Relaxed structures from a DFT study of an adlayer of atomic Si on Ni/Si-terminated NiSi(111)

They can include metastable forms and reference structures, such as a clean host or a free molecule. Learned potentials proposed many of the starting structures, and made any amorphous part.

A slab (Ni42Si64), relaxed in rev-vdW-DF2 with the first 51 atoms held:
106
Lattice="12.2077 0 0 -3.6401 9.4845 0 0 0 25" pbc="T T F"
Si 10.925 0.632 6
Si 5.643 3.794 6
Si 0.36 6.955 6
Ni 10.224 2.833 6.214
Ni 4.942 5.995 6.214
Ni -0.341 9.156 6.214
Si 5.426 0.475 6.349
Si 0.144 3.637 6.349
Si 7.069 6.798 6.349
Si 1.746 1.488 6.425
Si 8.671 4.65 6.425
Si 3.389 7.811 6.425
Ni 3.874 2.291 6.56
Ni -1.409 5.453 6.56
Ni 5.516 8.614 6.56
Si 8.455 1.331 6.774
Si 3.172 4.492 6.774
Si -2.11 7.654 6.774
Ni 6.365 2.25 7.511
Ni 1.083 5.412 7.511
Ni 8.008 8.573 7.511
Ni -0.119 1.743 7.78
Ni 6.806 4.905 7.78
Ni 1.523 8.066 7.78
Si 9.998 2.662 8.517
Si 4.716 5.824 8.517
Si -0.567 8.985 8.517
Ni 2.372 1.702 8.731
Ni 9.297 4.863 8.731
Ni 4.015 8.025 8.731
Si 6.102 0.357 8.942
Si 4.499 2.505 8.866
Si 0.82 3.518 8.942
Si -0.783 5.667 8.866
Si 7.745 6.68 8.942
Si 6.142 8.828 8.866
Ni 8.229 1.16 9.077
Ni 2.947 4.321 9.077
Ni -2.336 7.483 9.077
Si 0.603 0.2 9.291
Si 7.528 3.361 9.291
Si 2.246 6.522 9.291
Ni 10.721 1.119 10.028
Ni 5.438 4.28 10.028
Ni 0.156 7.441 10.028
Ni 4.236 0.612 10.296
Ni -1.046 3.773 10.296
Ni 5.879 6.934 10.296
Si 2.147 1.531 11.033
Si 9.072 4.692 11.033
Si 3.789 7.854 11.033
Ni 1.426 3.717 11.191
Ni 6.692 0.585 11.268
Ni 8.335 6.893 11.272
Si -1.725 7.671 11.349
Si 8.837 1.344 11.351
Si 3.56 4.503 11.368
Si 5.153 2.389 11.515
Si -0.113 5.562 11.469
Si 6.818 8.706 11.475
Ni 0.372 0.002 11.612
Ni 2.02 6.331 11.634
Ni 7.295 3.172 11.659
Si 1.354 8.546 11.738
Si -0.333 2.216 11.838
Si 6.622 5.394 11.799
Ni 9.772 3.108 12.522
Ni 4.507 6.28 12.534
Ni -0.75 9.438 12.499
Ni -1.989 5.816 12.817
Ni 4.955 8.928 12.78
Ni 3.266 2.594 12.902
Si 1.18 3.649 13.432
Si 6.58 0.236 13.655
Si 8.196 6.584 13.7
Si 0.995 0.132 13.874
Si 9.493 1.19 13.885
Ni 5.804 2.482 13.943
Si 4.25 4.363 13.898
Ni 0.499 5.738 13.91
Si -1.046 7.561 13.879
Si 8.056 3.381 14.037
Si 2.8 6.553 14.046
Ni 1.144 8.195 13.955
Ni 7.382 8.831 13.952
Ni 6.425 5.082 14.081
Ni -0.541 1.976 14.201
Si 4.016 0.932 14.334
Si -1.43 4.211 14.308
Si 5.518 7.342 14.348
Si 1.741 2.104 15.057
Si 1.088 4.66 15.857
Si 8.18 7.914 15.945
Si 2.341 8.509 15.893
Si 6.184 1.432 16.02
Si 10.793 0.692 16.119
Si 8.557 1.693 16.063
Si 5.607 3.893 16.094
Si 3.456 5.019 16.103
Si 7.468 5.585 16.086
Si 0.356 7.064 16.056
Si -1.682 8.432 16.06
Si 9.209 3.959 16.257
Si -0.699 3.103 16.419
Si 4.27 7.234 16.403
Si 3.149 1.008 16.64

A slab (Ni42Si64), relaxed in rev-vdW-DF2 with the first 51 atoms held:
106
Lattice="12.2077 0 0 -3.6401 9.4845 0 0 0 25" pbc="T T F"
Si 10.925 0.632 6
Si 5.643 3.794 6
Si 0.36 6.955 6
Ni 10.224 2.833 6.214
Ni 4.942 5.995 6.214
Ni -0.341 9.156 6.214
Si 5.426 0.475 6.349
Si 0.144 3.637 6.349
Si 7.069 6.798 6.349
Si 1.746 1.488 6.425
Si 8.671 4.65 6.425
Si 3.389 7.811 6.425
Ni 3.874 2.291 6.56
Ni -1.409 5.453 6.56
Ni 5.516 8.614 6.56
Si 8.455 1.331 6.774
Si 3.172 4.492 6.774
Si -2.11 7.654 6.774
Ni 6.365 2.25 7.511
Ni 1.083 5.412 7.511
Ni 8.008 8.573 7.511
Ni -0.119 1.743 7.78
Ni 6.806 4.905 7.78
Ni 1.523 8.066 7.78
Si 9.998 2.662 8.517
Si 4.716 5.824 8.517
Si -0.567 8.985 8.517
Ni 2.372 1.702 8.731
Ni 9.297 4.863 8.731
Ni 4.015 8.025 8.731
Si 6.102 0.357 8.942
Si 4.499 2.505 8.866
Si 0.82 3.518 8.942
Si -0.783 5.667 8.866
Si 7.745 6.68 8.942
Si 6.142 8.828 8.866
Ni 8.229 1.16 9.077
Ni 2.947 4.321 9.077
Ni -2.336 7.483 9.077
Si 0.603 0.2 9.291
Si 7.528 3.361 9.291
Si 2.246 6.522 9.291
Ni 10.721 1.119 10.028
Ni 5.438 4.28 10.028
Ni 0.156 7.441 10.028
Ni 4.236 0.612 10.296
Ni -1.046 3.773 10.296
Ni 5.879 6.934 10.296
Si 2.147 1.531 11.033
Si 9.072 4.692 11.033
Si 3.789 7.854 11.033
Ni 6.692 0.563 11.273
Ni 1.405 3.736 11.252
Ni 8.32 6.886 11.269
Si -1.735 7.666 11.346
Si 8.844 1.362 11.353
Si 3.565 4.495 11.369
Si 5.201 2.38 11.479
Si -0.107 5.549 11.528
Si 6.803 8.712 11.493
Ni 0.367 0.009 11.627
Ni 7.31 3.156 11.624
Ni 2.027 6.322 11.593
Si -0.332 2.226 11.778
Si 1.325 8.542 11.809
Si 6.602 5.384 11.852
Ni 4.492 6.267 12.514
Ni -0.786 9.425 12.505
Ni 9.747 3.149 12.564
Ni 3.305 2.579 12.696
Ni -2.012 5.822 12.796
Ni 4.912 8.991 12.796
Si 1.271 3.431 13.6
Si 6.536 0.249 13.702
Si 8.174 6.657 13.669
Si 1.069 0.271 13.945
Si 9.478 1.243 13.914
Si 2.687 6.608 13.899
Si -1.088 7.554 13.91
Ni 7.392 8.896 13.918
Ni -0.536 1.962 14.042
Ni 5.697 2.466 14.001
Si 7.89 3.4 13.996
Si 4.197 4.287 13.967
Ni 0.463 5.693 14.111
Ni 1.097 8.276 14.106
Ni 6.336 5.167 14.18
Si 3.808 1.036 14.307
Si -1.423 4.217 14.307
Si 5.508 7.423 14.312
Si 2.351 4.731 15.48
Si 0.729 2.562 15.906
Si 8.111 8.034 15.935
Si 6.481 1.427 16.009
Si 7.693 5.692 16.026
Si 3.936 6.96 16.031
Si 10.958 0.889 16.097
Si 8.778 2.031 16.108
Si -1.791 8.566 16.082
Si 0.174 7.204 16.153
Si 2.204 8.593 16.151
Si 4.631 2.9 16.284
Si 2.718 1.331 16.432
Si -0.265 4.791 16.433
Si 9.534 4.256 16.46
Si 5.438 5.165 16.487

A slab (Ni42Si66), relaxed in rev-vdW-DF2 with the first 51 atoms held:
108
Lattice="12.2077 0 0 -3.6401 9.4845 0 0 0 25" pbc="T T F"
Si 10.925 0.632 6
Si 5.643 3.794 6
Si 0.36 6.955 6
Ni 10.224 2.833 6.214
Ni 4.942 5.995 6.214
Ni -0.341 9.156 6.214
Si 5.426 0.475 6.349
Si 0.144 3.637 6.349
Si 7.069 6.798 6.349
Si 1.746 1.488 6.425
Si 8.671 4.65 6.425
Si 3.389 7.811 6.425
Ni 3.874 2.291 6.56
Ni -1.409 5.453 6.56
Ni 5.516 8.614 6.56
Si 8.455 1.331 6.774
Si 3.172 4.492 6.774
Si -2.11 7.654 6.774
Ni 6.365 2.25 7.511
Ni 1.083 5.412 7.511
Ni 8.008 8.573 7.511
Ni -0.119 1.743 7.78
Ni 6.806 4.905 7.78
Ni 1.523 8.066 7.78
Si 9.998 2.662 8.517
Si 4.716 5.824 8.517
Si -0.567 8.985 8.517
Ni 2.372 1.702 8.731
Ni 9.297 4.863 8.731
Ni 4.015 8.025 8.731
Si 6.102 0.357 8.942
Si 4.499 2.505 8.866
Si 0.82 3.518 8.942
Si -0.783 5.667 8.866
Si 7.745 6.68 8.942
Si 6.142 8.828 8.866
Ni 8.229 1.16 9.077
Ni 2.947 4.321 9.077
Ni -2.336 7.483 9.077
Si 0.603 0.2 9.291
Si 7.528 3.361 9.291
Si 2.246 6.522 9.291
Ni 10.721 1.119 10.028
Ni 5.438 4.28 10.028
Ni 0.156 7.441 10.028
Ni 4.236 0.612 10.296
Ni -1.046 3.773 10.296
Ni 5.879 6.934 10.296
Si 2.147 1.531 11.033
Si 9.072 4.692 11.033
Si 3.789 7.854 11.033
Ni 6.72 0.557 11.18
Ni 1.438 3.719 11.181
Ni 8.362 6.88 11.181
Si 8.85 1.358 11.364
Si 3.567 4.52 11.365
Si -1.716 7.681 11.364
Si 5.147 2.401 11.489
Si -0.135 5.562 11.489
Si 6.789 8.724 11.49
Ni 0.371 0.012 11.624
Ni 7.296 3.173 11.624
Ni 2.013 6.335 11.625
Si -0.323 2.227 11.827
Si 6.602 5.388 11.827
Si 1.319 8.55 11.826
Ni 9.794 3.13 12.54
Ni 4.511 6.293 12.542
Ni -0.771 9.453 12.54
Ni 3.28 2.665 12.93
Ni -2.003 5.827 12.93
Ni 4.922 8.989 12.931
Si 6.482 0.51 13.43
Si 1.201 3.671 13.434
Si 8.125 6.831 13.434
Si 1.02 0.112 13.933
Ni 5.764 2.594 13.912
Si 7.945 3.273 13.933
Si 4.241 4.451 13.95
Ni 0.482 5.756 13.91
Si 2.664 6.436 13.936
Ni 7.407 8.917 13.91
Si 9.523 1.291 13.952
Si -1.042 7.614 13.951
Ni -0.49 1.967 14.194
Ni 6.435 5.129 14.193
Ni 1.153 8.29 14.193
Si 4.037 1.032 14.312
Si -1.245 4.195 14.311
Si 5.678 7.356 14.314
Si 1.806 2.1 15.055
Si 8.732 5.261 15.055
Si 3.449 8.43 15.056
Si 6.321 1.537 15.939
Si 1.035 4.707 15.943
Si 7.961 7.868 15.942
Si 10.802 0.749 16.177
Si 8.652 1.915 16.181
Si 5.518 3.908 16.176
Si 3.368 5.077 16.176
Si 0.235 7.072 16.177
Si -1.914 8.238 16.179
Si -0.722 3.131 16.4
Si 6.206 6.291 16.401
Si 0.92 9.453 16.4
Si 2.425 0.864 17.066
Si 9.35 4.026 17.067
Si 4.069 7.187 17.062

A slab (Ni42Si66), relaxed in rev-vdW-DF2 with the first 51 atoms held:
108
Lattice="12.2077 0 0 -3.6401 9.4845 0 0 0 25" pbc="T T F"
Si 10.925 0.632 6
Si 5.643 3.794 6
Si 0.36 6.955 6
Ni 10.224 2.833 6.214
Ni 4.942 5.995 6.214
Ni -0.341 9.156 6.214
Si 5.426 0.475 6.349
Si 0.144 3.637 6.349
Si 7.069 6.798 6.349
Si 1.746 1.488 6.425
Si 8.671 4.65 6.425
Si 3.389 7.811 6.425
Ni 3.874 2.291 6.56
Ni -1.409 5.453 6.56
Ni 5.516 8.614 6.56
Si 8.455 1.331 6.774
Si 3.172 4.492 6.774
Si -2.11 7.654 6.774
Ni 6.365 2.25 7.511
Ni 1.083 5.412 7.511
Ni 8.008 8.573 7.511
Ni -0.119 1.743 7.78
Ni 6.806 4.905 7.78
Ni 1.523 8.066 7.78
Si 9.998 2.662 8.517
Si 4.716 5.824 8.517
Si -0.567 8.985 8.517
Ni 2.372 1.702 8.731
Ni 9.297 4.863 8.731
Ni 4.015 8.025 8.731
Si 6.102 0.357 8.942
Si 4.499 2.505 8.866
Si 0.82 3.518 8.942
Si -0.783 5.667 8.866
Si 7.745 6.68 8.942
Si 6.142 8.828 8.866
Ni 8.229 1.16 9.077
Ni 2.947 4.321 9.077
Ni -2.336 7.483 9.077
Si 0.603 0.2 9.291
Si 7.528 3.361 9.291
Si 2.246 6.522 9.291
Ni 10.721 1.119 10.028
Ni 5.438 4.28 10.028
Ni 0.156 7.441 10.028
Ni 4.236 0.612 10.296
Ni -1.046 3.773 10.296
Ni 5.879 6.934 10.296
Si 2.147 1.531 11.033
Si 9.072 4.692 11.033
Si 3.789 7.854 11.033
Ni 6.689 0.563 11.246
Ni 1.406 3.724 11.247
Ni 8.331 6.886 11.246
Si 8.839 1.385 11.356
Si 5.174 2.408 11.412
Si 3.557 4.546 11.356
Si -0.109 5.569 11.413
Si -1.726 7.708 11.356
Si 6.817 8.731 11.413
Ni 0.375 0.045 11.598
Ni 7.301 3.207 11.598
Ni 2.018 6.368 11.597
Si -0.35 2.238 11.898
Si 6.575 5.399 11.898
Si 1.292 8.56 11.898
Ni 9.75 3.122 12.577
Ni 4.468 6.283 12.577
Ni -0.815 9.445 12.577
Ni 3.295 2.66 12.722
Ni -1.988 5.823 12.723
Ni 4.938 8.983 12.723
Si 6.478 0.445 13.575
Si 1.197 3.607 13.577
Si 8.122 6.768 13.576
Ni 5.752 2.623 13.727
Ni 0.469 5.785 13.726
Ni 7.394 8.946 13.728
Si 0.942 0.225 13.928
Si 7.868 3.385 13.929
Si 2.585 6.546 13.929
Si 9.41 1.229 14
Si 4.127 4.389 14
Si -1.156 7.552 14.002
Si 3.998 1.172 14.3
Ni -0.683 2.095 14.276
Si -1.285 4.334 14.299
Ni 6.242 5.256 14.277
Si 5.64 7.495 14.301
Ni 0.961 8.417 14.277
Si 1.618 2.078 15.325
Si 8.543 5.241 15.325
Si 3.263 8.402 15.322
Si 6.252 2.403 16
Si 0.973 5.564 15.999
Si 7.897 8.72 16
Si 8.434 1.34 16.18
Si 3.154 4.503 16.18
Si -2.127 7.661 16.184
Si 10.313 2.817 16.464
Si 5.033 5.979 16.465
Si -0.248 9.139 16.465
Si 3.842 2.038 16.628
Si -1.438 5.199 16.627
Si 5.487 8.361 16.631
Si -0.112 1.417 16.767
Si 6.816 4.58 16.772
Si 1.537 7.742 16.771

A slab (Ni42Si66), relaxed in rev-vdW-DF2 with the first 51 atoms held:
108
Lattice="12.2077 0 0 -3.6401 9.4845 0 0 0 25" pbc="T T F"
Si 10.925 0.632 6
Si 5.643 3.794 6
Si 0.36 6.955 6
Ni 10.224 2.833 6.214
Ni 4.942 5.995 6.214
Ni -0.341 9.156 6.214
Si 5.426 0.475 6.349
Si 0.144 3.637 6.349
Si 7.069 6.798 6.349
Si 1.746 1.488 6.425
Si 8.671 4.65 6.425
Si 3.389 7.811 6.425
Ni 3.874 2.291 6.56
Ni -1.409 5.453 6.56
Ni 5.516 8.614 6.56
Si 8.455 1.331 6.774
Si 3.172 4.492 6.774
Si -2.11 7.654 6.774
Ni 6.365 2.25 7.511
Ni 1.083 5.412 7.511
Ni 8.008 8.573 7.511
Ni -0.119 1.743 7.78
Ni 6.806 4.905 7.78
Ni 1.523 8.066 7.78
Si 9.998 2.662 8.517
Si 4.716 5.824 8.517
Si -0.567 8.985 8.517
Ni 2.372 1.702 8.731
Ni 9.297 4.863 8.731
Ni 4.015 8.025 8.731
Si 6.102 0.357 8.942
Si 4.499 2.505 8.866
Si 0.82 3.518 8.942
Si -0.783 5.667 8.866
Si 7.745 6.68 8.942
Si 6.142 8.828 8.866
Ni 8.229 1.16 9.077
Ni 2.947 4.321 9.077
Ni -2.336 7.483 9.077
Si 0.603 0.2 9.291
Si 7.528 3.361 9.291
Si 2.246 6.522 9.291
Ni 10.721 1.119 10.028
Ni 5.438 4.28 10.028
Ni 0.156 7.441 10.028
Ni 4.236 0.612 10.296
Ni -1.046 3.773 10.296
Ni 5.879 6.934 10.296
Si 2.147 1.531 11.033
Si 9.072 4.692 11.033
Si 3.789 7.854 11.033
Ni 6.693 0.561 11.247
Ni 1.41 3.722 11.247
Ni 8.335 6.884 11.247
Si 8.852 1.369 11.371
Si 3.569 4.53 11.371
Si -1.713 7.692 11.371
Si 5.173 2.383 11.486
Si -0.11 5.545 11.486
Si 6.815 8.706 11.486
Ni 7.297 3.149 11.592
Ni 2.015 6.31 11.592
Ni -3.268 9.472 11.592
Si -0.325 2.237 11.845
Si 6.6 5.399 11.845
Si 1.317 8.56 11.845
Ni 9.765 3.15 12.56
Ni 4.482 6.312 12.56
Ni -0.8 9.473 12.56
Ni 3.264 2.635 12.748
Ni -2.018 5.797 12.748
Ni 4.907 8.958 12.747
Si 6.555 0.355 13.656
Si 1.273 3.516 13.656
Si 8.198 6.678 13.656
Si 0.947 0.424 13.811
Si 7.872 3.585 13.811
Si 2.59 6.747 13.811
Si 9.522 1.157 13.925
Ni 5.747 2.552 13.932
Si 4.239 4.319 13.925
Ni 0.465 5.713 13.932
Si -1.044 7.48 13.925
Ni 7.39 8.875 13.932
Ni -0.546 2.088 14.185
Ni 6.379 5.249 14.185
Ni 1.096 8.411 14.185
Si 3.886 1.132 14.349
Si -1.396 4.294 14.349
Si 5.529 7.455 14.349
Si 8.581 2.363 15.692
Si 3.299 5.524 15.692
Si -1.984 8.687 15.691
Si 0.994 2.385 15.979
Si 7.919 5.547 15.979
Si 2.636 8.708 15.979
Si 6.467 1.569 16.053
Si 1.184 4.73 16.053
Si 8.109 7.892 16.053
Si 10.118 0.045 16.236
Si 4.836 3.207 16.236
Si -0.447 6.368 16.236
Si 10.845 2.354 16.524
Si 5.563 5.516 16.524
Si 0.28 8.677 16.524
Si 3.168 1.559 16.622
Si 10.093 4.721 16.622
Si 4.81 7.882 16.622
